Relaxed structures from a DFT study of these cases:
- bis(cyclopentadienyl)cobalt adsorbed on methylated amorphous SiO2 (a model of SiOCH), with 2.8 Si-CH3 and 1.4 OH per nm²
- the reaction O-H* + CoCp2 → O-Co(C5H5)* + CpH (CoCp2 = bis(cyclopentadienyl)cobalt) on methylated amorphous SiO2 (a model of SiOCH), with 2.8 Si-CH3 and 1.4 OH per nm²

They can include metastable forms and reference structures, such as a clean host or a free molecule. Learned potentials proposed many of the starting structures, and made any amorphous part.

A slab (C4H20O56Si29), relaxed in r2SCAN+rVV10 with the first 34 atoms held:
109
Lattice="12.0481 0 0 -0.1842 12.0409 0 0 0 32.5" pbc="T T F"
H 6.495 8.504 6
H 1.397 2.37 6.221
H 5.891 4.253 6.189
H 11.44 11.547 6.236
O 0.269 11.59 6.618
O 0.771 2.226 6.933
O 8.161 3.645 7.092
H 10.634 4.226 7.212
Si 6.606 3.958 7.436
Si 6.571 8.685 7.449
Si 0.771 0.764 7.654
O 7.192 10.182 7.744
H 2.94 4.14 7.884
Si 9.444 3.98 8.027
O 5.941 2.668 8.148
O 7.549 7.546 8.092
O 5.076 8.57 8.086
O 2.237 0.405 8.21
O 6.488 5.182 8.481
O 9.145 0.083 8.704
O 11.695 0.874 8.784
O 9.067 5.368 8.81
O 3.884 10.753 8.875
O 9.703 2.679 8.951
Si 7.654 6.183 8.968
Si 7.948 10.878 9
Si 3.326 0.06 9.346
Si 10.2 1.178 9.301
Si 4.285 9.267 9.312
O 8.806 9.659 9.647
O 2.968 8.441 9.835
O 6.863 11.426 10.101
O 5.329 9.28 10.562
O 2.308 11.819 10.685
Si 3.015 4.298 9.331
O 3.012 5.893 9.469
O 4.473 1.164 9.661
Si 5.366 2.514 9.669
O 4.384 3.745 9.99
O 1.802 3.598 10.151
O 7.306 6.463 10.516
Si 2.85 7.024 10.58
O 6.536 2.624 10.809
O 10.323 1.087 10.904
Si 9.204 9.48 11.211
O 1.407 6.793 11.289
O 11.726 3.26 11.541
O 10.684 10.024 11.477
O 4.136 7.032 11.583
Si 1.298 3.315 11.666
O 9.019 7.967 11.719
Si 7.093 11.465 11.714
Si 10.465 2.334 11.926
O 9.038 3.156 11.869
Si 4.968 8.402 11.919
Si 7.577 2.411 12.036
Si 7.675 7.091 11.951
Si 2.006 0.293 12.134
O 7.932 0.845 12.07
O 8.18 10.352 12.095
O 1.965 1.928 12.214
O 0.315 11.83 12.334
O 6.409 7.964 12.517
O 1.683 4.575 12.643
O 5.863 11.26 12.741
Si 1.156 6.123 12.752
Si 11.435 10.602 12.784
O 3.976 9.247 12.869
O 8.004 5.962 13.034
O 0.27 9.352 13.292
O 2.739 11.615 13.259
O 10.756 1.818 13.417
O 11.693 6.129 13.352
O 7.071 2.763 13.537
H 9.206 3.884 13.747
O 1.927 7.17 13.743
O 10.393 11.237 13.872
Si 3.353 10.279 13.959
Si 1.134 8.478 14.353
Si 5.965 11.241 14.407
Si 10.319 0.688 14.492
O 9.165 4.275 14.63
Si 8.498 5.771 14.575
H 7.071 9.113 14.696
H 8.28 10.387 14.727
O 6.231 0.724 14.922
O 8.784 1.036 14.855
Si 7.372 1.869 14.907
Si 11.3 6.482 14.931
O 2.265 9.497 14.882
O 4.533 10.711 14.949
O 9.708 6.803 14.96
C 7.275 10.126 15.046
H 6.226 5.461 15.427
O 0.061 7.847 15.387
H 11.436 4.161 15.696
C 7.093 6.054 15.722
H 6.807 7.107 15.684
O 11.26 0.751 15.807
C 11.835 5.114 16.043
H 0.878 5.056 16.06
H 7.238 10.126 16.138
H 11.192 1.521 16.374
C 7.206 2.776 16.493
H 6.278 3.347 16.53
H 8.041 3.44 16.698
H 7.344 5.818 16.757
H 11.495 5.288 17.066
H 7.154 2.02 17.28

A slab (C9CoH24O56Si29, net moment 3 μB), relaxed in r2SCAN+rVV10 with the first 34 atoms held:
119
Lattice="12.0481 0 0 -0.1842 12.0409 0 0 0 32.5" pbc="T T F"
H 6.495 8.504 6
H 1.397 2.37 6.221
H 5.891 4.253 6.189
H 11.44 11.547 6.236
O 0.269 11.59 6.618
O 0.771 2.226 6.933
O 8.161 3.645 7.092
H 10.634 4.226 7.212
Si 6.606 3.958 7.436
Si 6.571 8.685 7.449
Si 0.771 0.764 7.654
O 7.192 10.182 7.744
H 2.94 4.14 7.884
Si 9.444 3.98 8.027
O 5.941 2.668 8.148
O 7.549 7.546 8.092
O 5.076 8.57 8.086
O 2.237 0.405 8.21
O 6.488 5.182 8.481
O 9.145 0.083 8.704
O 11.695 0.874 8.784
O 9.067 5.368 8.81
O 3.884 10.753 8.875
O 9.703 2.679 8.951
Si 7.654 6.183 8.968
Si 7.948 10.878 9
Si 3.326 0.06 9.346
Si 10.2 1.178 9.301
Si 4.285 9.267 9.312
O 8.806 9.659 9.647
O 2.968 8.441 9.835
O 6.863 11.426 10.101
O 5.329 9.28 10.562
O 2.308 11.819 10.685
Si 3.017 4.297 9.33
O 3.015 5.892 9.467
O 4.474 1.163 9.662
Si 5.368 2.514 9.671
O 4.385 3.745 9.99
O 1.803 3.598 10.149
O 7.306 6.462 10.517
Si 2.849 7.023 10.577
O 6.537 2.627 10.813
O 10.324 1.087 10.903
Si 9.203 9.481 11.211
O 1.405 6.791 11.282
O 11.727 3.261 11.535
O 10.684 10.023 11.469
O 4.132 7.033 11.584
Si 1.297 3.313 11.664
O 9.019 7.967 11.719
Si 7.095 11.466 11.714
Si 10.47 2.33 11.932
O 9.042 3.155 11.874
Si 4.966 8.401 11.918
Si 7.581 2.411 12.039
Si 7.674 7.093 11.951
Si 2.003 0.294 12.132
O 7.935 0.845 12.06
O 8.174 10.347 12.096
O 1.967 1.928 12.211
O 0.315 11.83 12.327
O 6.406 7.963 12.517
O 1.686 4.574 12.64
Si 1.157 6.119 12.745
O 5.864 11.268 12.745
Si 11.425 10.61 12.778
O 3.975 9.248 12.87
O 8.005 5.971 13.04
O 0.264 9.356 13.289
O 2.734 11.616 13.261
O 10.771 1.823 13.419
O 11.697 6.126 13.351
O 7.076 2.752 13.543
O 1.929 7.172 13.732
H 9.217 3.886 13.752
O 10.383 11.24 13.859
Si 3.352 10.282 13.957
Si 1.133 8.479 14.336
Si 5.964 11.244 14.409
Si 10.35 0.703 14.516
O 9.177 4.288 14.631
Si 8.506 5.777 14.578
H 7.095 9.116 14.629
O 8.787 1.007 14.829
H 8.278 10.411 14.774
O 6.237 0.719 14.943
Si 7.394 1.855 14.909
Si 11.308 6.468 14.932
O 2.26 9.498 14.882
O 9.718 6.813 14.967
C 7.267 10.112 15.04
O 4.529 10.713 14.95
H 6.238 5.472 15.446
O 0.068 7.844 15.382
C 7.108 6.062 15.735
H 6.823 7.116 15.701
O 11.252 0.84 15.821
H 11.45 4.151 15.753
H 0.89 5.063 16.065
C 11.847 5.118 16.057
H 7.183 10.051 16.128
C 7.253 2.766 16.496
H 6.339 3.359 16.54
H 8.108 3.406 16.693
H 9.993 9.092 16.664
H 7.369 5.822 16.766
H 11.522 5.321 17.081
Co 11.198 11.747 17.21
H 7.191 2.011 17.284
H 0.466 9.222 17.549
C 10.341 9.702 17.485
C 11.684 9.79 17.938
H 8.51 10.804 18.115
C 9.561 10.602 18.252
C 11.733 10.751 18.993
C 10.413 11.253 19.181
H 0.558 11.026 19.565
H 10.115 12.004 19.897

A slab (C9CoH24O56Si29, net moment 3 μB), relaxed in r2SCAN+rVV10 with the first 34 atoms held:
119
Lattice="12.0481 0 0 -0.1842 12.0409 0 0 0 32.5" pbc="T T F"
H 6.495 8.504 6
H 1.397 2.37 6.221
H 5.891 4.253 6.189
H 11.44 11.547 6.236
O 0.269 11.59 6.618
O 0.771 2.226 6.933
O 8.161 3.645 7.092
H 10.634 4.226 7.212
Si 6.606 3.958 7.436
Si 6.571 8.685 7.449
Si 0.771 0.764 7.654
O 7.192 10.182 7.744
H 2.94 4.14 7.884
Si 9.444 3.98 8.027
O 5.941 2.668 8.148
O 7.549 7.546 8.092
O 5.076 8.57 8.086
O 2.237 0.405 8.21
O 6.488 5.182 8.481
O 9.145 0.083 8.704
O 11.695 0.874 8.784
O 9.067 5.368 8.81
O 3.884 10.753 8.875
O 9.703 2.679 8.951
Si 7.654 6.183 8.968
Si 7.948 10.878 9
Si 3.326 0.06 9.346
Si 10.2 1.178 9.301
Si 4.285 9.267 9.312
O 8.806 9.659 9.647
O 2.968 8.441 9.835
O 6.863 11.426 10.101
O 5.329 9.28 10.562
O 2.308 11.819 10.685
Si 3.019 4.3 9.333
O 3.009 5.895 9.472
O 4.471 1.166 9.663
Si 5.37 2.514 9.673
O 4.389 3.749 9.989
O 1.811 3.604 10.164
O 7.3 6.466 10.513
Si 2.848 7.025 10.584
O 6.532 2.622 10.822
O 10.324 1.085 10.902
Si 9.204 9.478 11.212
O 1.409 6.792 11.302
O 11.729 3.258 11.534
O 10.682 10.024 11.475
O 4.134 7.033 11.586
Si 1.296 3.319 11.674
O 9.02 7.963 11.717
Si 7.096 11.466 11.714
Si 10.466 2.331 11.926
O 9.042 3.157 11.857
Si 7.673 7.09 11.948
Si 4.971 8.401 11.918
Si 7.586 2.41 12.044
Si 1.999 0.297 12.127
O 7.936 0.843 12.068
O 8.174 10.345 12.095
O 1.974 1.934 12.225
O 0.307 11.847 12.322
O 6.41 7.965 12.517
O 1.673 4.576 12.665
O 5.864 11.262 12.741
Si 1.149 6.128 12.767
Si 11.427 10.618 12.779
O 3.98 9.245 12.874
O 7.99 5.95 13.023
O 0.295 9.377 13.269
O 2.734 11.613 13.251
O 10.758 1.829 13.414
O 11.688 6.137 13.369
O 7.103 2.754 13.555
H 9.245 3.889 13.78
O 1.919 7.177 13.759
O 10.393 11.246 13.866
Si 3.355 10.28 13.953
Si 1.127 8.499 14.345
Si 5.976 11.239 14.406
Si 10.373 0.707 14.529
O 9.187 4.307 14.648
Si 8.486 5.783 14.567
H 7.071 9.099 14.689
H 8.279 10.378 14.725
O 6.257 0.717 14.927
O 8.817 1.013 14.872
H 3.508 1.365 14.891
Si 7.417 1.853 14.924
Si 11.264 6.526 14.933
O 9.674 6.853 14.927
O 2.266 9.508 14.888
O 4.528 10.733 14.945
C 7.274 10.111 15.043
H 6.225 5.43 15.429
O 0.032 7.895 15.372
H 2.376 3.707 15.497
C 7.078 6.046 15.716
H 6.768 7.092 15.672
O 11.314 0.851 15.799
C 3.064 1.624 15.839
H 11.498 4.212 15.76
C 11.769 5.207 16.113
H 7.239 10.11 16.135
C 2.47 2.865 16.167
H 0.801 5.257 16.265
Co 0.892 1.319 16.394
C 7.233 2.763 16.506
H 6.295 3.318 16.539
H 8.061 3.436 16.709
H 7.34 5.82 16.75
C 2.945 0.766 16.958
H 3.104 11.784 17.004
H 11.295 5.366 17.084
H 7.193 2.008 17.295
C 1.989 2.788 17.504
C 2.284 1.484 17.996
H 1.488 3.575 18.047
H 2.057 1.111 18.983

A slab (C14CoH30O56Si29, net moment 1 μB), relaxed in r2SCAN+rVV10 with the first 34 atoms held:
130
Lattice="12.0481 0 0 -0.1842 12.0409 0 0 0 32.5" pbc="T T F"
H 6.495 8.504 6
H 1.397 2.37 6.221
H 5.891 4.253 6.189
H 11.44 11.547 6.236
O 0.269 11.591 6.618
O 0.771 2.226 6.933
O 8.161 3.645 7.092
H 10.633 4.226 7.212
Si 6.606 3.958 7.436
Si 6.571 8.685 7.449
Si 0.771 0.764 7.654
O 7.192 10.182 7.744
H 2.94 4.14 7.884
Si 9.444 3.98 8.027
O 5.941 2.668 8.148
O 7.549 7.546 8.092
O 5.076 8.57 8.086
O 2.237 0.405 8.21
O 6.488 5.182 8.481
O 9.145 0.083 8.704
O 11.695 0.874 8.784
O 9.067 5.368 8.81
O 3.884 10.753 8.875
O 9.703 2.679 8.951
Si 7.654 6.183 8.968
Si 7.948 10.878 9.001
Si 3.326 0.06 9.347
Si 10.2 1.178 9.301
Si 4.285 9.267 9.312
O 8.806 9.659 9.647
O 2.968 8.441 9.835
O 6.863 11.426 10.101
O 5.329 9.28 10.562
O 2.308 11.819 10.685
Si 3.011 4.297 9.332
O 3.008 5.892 9.468
O 4.474 1.163 9.664
Si 5.367 2.516 9.669
O 4.38 3.744 9.99
O 1.797 3.598 10.154
O 7.302 6.471 10.513
Si 2.848 7.023 10.58
O 6.541 2.638 10.803
O 10.321 1.082 10.905
Si 9.202 9.484 11.214
O 1.408 6.794 11.291
O 10.677 10.039 11.481
O 11.728 3.242 11.557
O 4.137 7.03 11.58
Si 1.298 3.314 11.671
O 9.017 7.971 11.722
Si 7.09 11.465 11.714
Si 10.471 2.312 11.948
O 9.046 3.143 11.897
Si 7.67 7.095 11.95
Si 4.967 8.4 11.915
Si 7.573 2.414 12.038
Si 2.011 0.299 12.132
O 7.921 0.848 12.053
O 8.18 10.357 12.099
O 1.979 1.932 12.22
O 0.319 11.844 12.332
O 6.407 7.972 12.518
O 1.676 4.574 12.647
O 5.864 11.255 12.745
Si 1.149 6.12 12.752
Si 11.445 10.609 12.781
O 3.967 9.251 12.854
O 7.983 5.956 13.024
O 11.683 6.142 13.34
O 0.303 9.359 13.25
O 2.742 11.625 13.266
O 10.777 1.788 13.434
O 7.044 2.755 13.533
H 9.213 3.898 13.729
O 1.925 7.161 13.746
Si 3.352 10.278 13.948
O 10.44 11.228 13.913
Si 1.133 8.477 14.33
Si 5.967 11.232 14.409
Si 10.297 0.682 14.523
O 9.159 4.282 14.614
Si 8.483 5.77 14.565
H 7.055 9.102 14.732
H 8.278 10.364 14.721
O 8.736 0.983 14.777
O 6.201 0.717 14.928
Si 7.358 1.855 14.896
Si 11.274 6.508 14.916
O 9.681 6.826 14.929
O 2.264 9.493 14.868
O 4.532 10.694 14.946
C 7.275 10.12 15.057
H 1.382 1.885 15.175
H 6.224 5.423 15.439
O 0.031 7.886 15.353
H 3.911 1.085 15.642
C 7.082 6.033 15.723
H 6.775 7.08 15.686
H 11.38 4.21 15.762
O 11.006 0.886 15.952
H 0.846 5.087 16.049
H 11.925 0.649 16.138
C 1.932 2.006 16.097
C 11.804 5.171 16.052
H 7.253 10.143 16.15
C 3.264 1.595 16.337
C 7.248 2.749 16.491
H 6.319 3.315 16.569
H 0.346 10.519 16.588
H 8.093 3.408 16.668
H 7.349 5.803 16.754
H 11.497 5.394 17.077
H 2.957 10.172 17.165
H 7.234 1.984 17.272
C 1.442 2.564 17.315
H 0.438 2.918 17.486
C 0.858 10.856 17.477
C 3.642 2.027 17.658
Co 2.06 0.661 17.753
C 2.23 10.668 17.788
H 4.604 1.861 18.119
C 2.528 2.647 18.251
C 0.296 11.627 18.531
H 11.327 11.987 18.574
C 2.476 11.199 19.101
H 2.466 3.037 19.255
H 3.427 11.195 19.611
C 1.287 11.787 19.56
H 1.335 0.282 20.487
